Relaxed point defects in NdOsSi3 (I4mm)

Each is one defect in a periodic cell, named by the atoms that it adds and removes. Nearby atoms may have rearranged, and its site needn't be the most stable one. Unless it was free, the lattice is the bulk crystal's, which may come from another functional.

One Nd vacancy (Nd9Os10Si30), relaxed in r2SCAN:
49
Lattice="-8.4821 4.2411 0 -6.3616 -6.3616 -4.9709 -4.2411 0 9.9418" pbc="T T T"
Os -8.49 -4.239 -3.42
Si -6.363 -4.279 -2.402
Si -10.603 -4.234 -2.376
Si -12.744 -2.119 -2.404
Si -8.479 -2.114 -2.391
Si -10.597 -0.031 -2.392
Si -14.84 -2.117 -0.799
Si -10.611 -2.115 -0.807
Si -6.362 -2.117 -0.801
Si -10.515 2.228 -0.772
Nd -8.475 -4.238 -0.006
Nd -12.705 0.02 -0.025
Nd -8.479 0.026 -0.021
Nd -4.243 0.022 -0.019
Os -14.85 -2.124 1.535
Os -10.596 -2.132 1.532
Os -6.359 -2.119 1.542
Os -10.612 2.115 1.547
Os -6.355 2.114 1.551
Si -10.6 -4.252 2.633
Si -16.975 -2.133 2.625
Si -12.722 -2.104 2.572
Si -8.482 -2.117 2.592
Si -4.244 -2.126 2.596
Si -14.813 -0.006 2.581
Si -10.588 -0.009 2.579
Si -6.386 -0.003 2.593
Si -2.074 -0.001 2.57
Si -8.484 2.162 2.568
Si -12.647 -4.33 4.195
Si -8.576 -4.346 4.2
Si -12.731 -0.011 4.163
Si -8.485 0.001 4.167
Si -4.236 -0.006 4.194
Nd -14.851 -2.141 4.939
Nd -10.61 -2.149 4.946
Nd -6.388 -2.145 4.95
Nd -10.604 2.114 4.953
Nd -6.366 2.121 4.959
Os -8.477 -4.232 6.52
Os -12.723 0.008 6.503
Os -8.48 0.001 6.507
Os -4.25 -0.001 6.521
Si -8.507 -2.113 7.557
Si -10.604 -0.017 7.555
Si -6.362 0.001 7.605
Si -12.729 2.128 7.598
Si -8.484 2.121 7.555
Si -10.695 2.211 9.168
